Relaxed crystal structures

Li2MnF4 (Aea2), relaxed in r2SCAN+U:
{"group": "Aea2", "cell": {"a": 5.582, "b": 10.659, "c": 5.594}, "sites": [["Mn", "4a", 0, 0, 0], ["Li", "8b", 0.1575, 0.2687, 0.2739], ["F", "8b", 0.1119, 0.1961, -0.0283], ["F", "8b", 0.2505, 0.9352, 0.2461]]}

Li5Mn3F12 (P-1), relaxed in r2SCAN+U:
{"group": "P-1", "cell": {"a": 5.143, "b": 5.06, "c": 9.371, "alpha": 84.47, "beta": 100.38, "gamma": 120.07}, "sites": [["Mn", "1a", 0, 0, 0], ["Mn", "2i", 0.4165, 0.6637, 0.2352], ["Li", "2i", 0.7513, 0.3294, 0.243], ["Li", "1f", 0.5, 0, 0.5], ["Li", "2i", 0.1406, 0.3161, 0.5064], ["F", "2i", 0.3909, 0.022, 0.1285], ["F", "2i", 0.034, 0.304, 0.121], ["F", "2i", 0.7457, 0.6875, 0.1218], ["F", "2i", 0.7733, -0.002, 0.3858], ["F", "2i", 0.1258, 0.6326, 0.3747], ["F", "2i", 0.5039, 0.3645, 0.3749]]}

Li5Mn3F12 (P-1), relaxed in r2SCAN:
{"group": "P-1", "cell": {"a": 5.114, "b": 5.047, "c": 9.386, "alpha": 84.49, "beta": 100.25, "gamma": 119.82}, "sites": [["Mn", "1a", 0, 0, 0], ["Mn", "2i", 0.4159, 0.6623, 0.2377], ["Li", "2i", 0.7504, 0.3302, 0.2376], ["Li", "1f", 0.5, 0, 0.5], ["Li", "2i", 0.1398, 0.3147, 0.5062], ["F", "2i", 0.3866, 0.0113, 0.1308], ["F", "2i", 0.0372, 0.3128, 0.1244], ["F", "2i", 0.7324, 0.6851, 0.1248], ["F", "2i", 0.7728, -0.0029, 0.3865], ["F", "2i", 0.1295, 0.635, 0.3754], ["F", "2i", 0.5025, 0.3665, 0.3747]]}

Li5Mn3F12 (P1), relaxed in r2SCAN+U:
{"group": "P1", "cell": {"a": 5.111, "b": 5.501, "c": 7.555, "alpha": 84.22, "beta": 91.17, "gamma": 90.39}, "sites": [["Mn", "1a", 0, 0.02, 0.01], ["Mn", "1a", 0.5031, 0.5301, 0.0097], ["Mn", "1a", -0.0003, 0.0006, 0.5068], ["Li", "1a", 0.505, 0.5434, 0.5178], ["Li", "1a", 0.0343, 0.5739, 0.3081], ["Li", "1a", 0.5006, 0.1323, 0.3074], ["Li", "1a", -0.0122, 0.5934, 0.7932], ["Li", "1a", 0.4964, 0.1244, 0.7938], ["F", "1a", 0.1881, 0.331, 0.8984], ["F", "1a", 0.6416, 0.1589, 0.0725], ["F", "1a", 0.1771, -0.0302, 0.2609], ["F", "1a", 0.8765, 0.6483, 0.0778], ["F", "1a", 0.3096, 0.8359, 0.8954], ["F", "1a", 0.3734, 0.4702, 0.2733], ["F", "1a", 0.308, 0.1528, 0.5667], ["F", "1a", 0.8379, 0.2961, 0.423], ["F", "1a", 0.8266, -0.0419, 0.7559], ["F", "1a", 0.7078, 0.8413, 0.4197], ["F", "1a", 0.1466, 0.6845, 0.5619], ["F", "1a", 0.6525, 0.4606, 0.7523]]}

Li2MnF4 (P21/c), relaxed in r2SCAN+U:
{"group": "P2_1/c", "cell": {"a": 5.878, "b": 5.261, "c": 5.385, "beta": 114.39}, "sites": [["Mn", "2a", 0, 0, 0], ["Li", "4e", 0.3532, 0.4664, 0.1282], ["F", "4e", 0.3489, 0.1475, 0.2808], ["F", "4e", 0.1361, 0.6585, 0.2277]]}

MnF4 (P-1), relaxed in r2SCAN+U:
{"group": "P-1", "cell": {"a": 4.93, "b": 5.261, "c": 6.991, "alpha": 83.51, "beta": 88.55, "gamma": 89.25}, "sites": [["Mn", "1a", 0, 0, 0], ["Mn", "1b", 0, 0, 0.5], ["Mn", "1e", 0.5, 0.5, 0], ["F", "2i", 0.1314, 0.3011, 0.4324], ["F", "2i", 0.1367, 0.0083, 0.7522], ["F", "2i", 0.1953, 0.6875, 0.0708], ["F", "2i", 0.3013, 0.863, 0.4278], ["F", "2i", 0.3147, 0.1969, 0.0667], ["F", "2i", 0.3769, 0.512, 0.7676]]}

Li5Mn3F12 (P1), relaxed in r2SCAN+U:
{"group": "P1", "cell": {"a": 5.132, "b": 5.061, "c": 9.968, "alpha": 105.01, "beta": 74.27, "gamma": 120.06}, "sites": [["Mn", "1a", 0.343, 0.657, 0.97], ["Mn", "1a", 0.2304, 0.762, 0.2919], ["Mn", "1a", 0.8111, 0.1617, 0.5232], ["Li", "1a", 0.9796, 0.0135, 0.0519], ["Li", "1a", 0.64, 0.3564, 0.0795], ["Li", "1a", 0.4614, 0.4869, 0.5461], ["Li", "1a", 0.7546, 0.2767, 0.8017], ["Li", "1a", 0.0952, 0.9431, 0.7626], ["F", "1a", 0.2782, 0.0156, 0.1377], ["F", "1a", 0.9808, 0.4043, 0.1388], ["F", "1a", 0.5895, 0.7124, 0.1386], ["F", "1a", 0.5119, 0.1451, 0.4145], ["F", "1a", 0.8402, 0.8137, 0.4145], ["F", "1a", 0.1609, 0.4389, 0.4161], ["F", "1a", 0.0935, 0.2234, 0.6589], ["F", "1a", 0.7688, 0.4961, 0.6437], ["F", "1a", 0.4835, 0.8978, 0.6444], ["F", "1a", 0.3703, 0.2546, 0.9003], ["F", "1a", 0.7529, 1.0176, 0.9072], ["F", "1a", -0.0047, 0.6496, 0.9031]]}

Li5Mn3F12 (P1), relaxed in r2SCAN+U:
{"group": "P1", "cell": {"a": 5.218, "b": 5.04, "c": 9.701, "alpha": 82.1, "beta": 99.86, "gamma": 118.79}, "sites": [["Mn", "1a", 0.894, 0, 0.682], ["Mn", "1a", -0.0347, -0.0517, -0.0074], ["Mn", "1a", 0.359, 0.5921, 0.2261], ["Li", "1a", 0.7215, 0.2823, 0.2236], ["Li", "1a", 0.3926, -0.087, 0.4732], ["Li", "1a", 0.8033, 0.5904, 0.4616], ["Li", "1a", 0.2678, 0.6682, 0.7616], ["Li", "1a", 0.5843, 0.3379, 0.7542], ["F", "1a", 0.3323, 0.9108, 0.1132], ["F", "1a", 0.027, 0.2897, 0.1206], ["F", "1a", 0.6617, 0.5979, 0.1076], ["F", "1a", 0.4365, 0.3011, 0.3355], ["F", "1a", 0.657, 0.8879, 0.3451], ["F", "1a", 0.0589, 0.5767, 0.3465], ["F", "1a", 0.6265, -0.0171, 0.8445], ["F", "1a", 0.9378, 0.6608, 0.8401], ["F", "1a", 0.2297, 0.2743, 0.8349], ["F", "1a", 0.1215, -0.1286, 0.5843], ["F", "1a", 0.7173, 0.262, 0.5877], ["F", "1a", 0.4921, 0.6329, 0.6179]]}
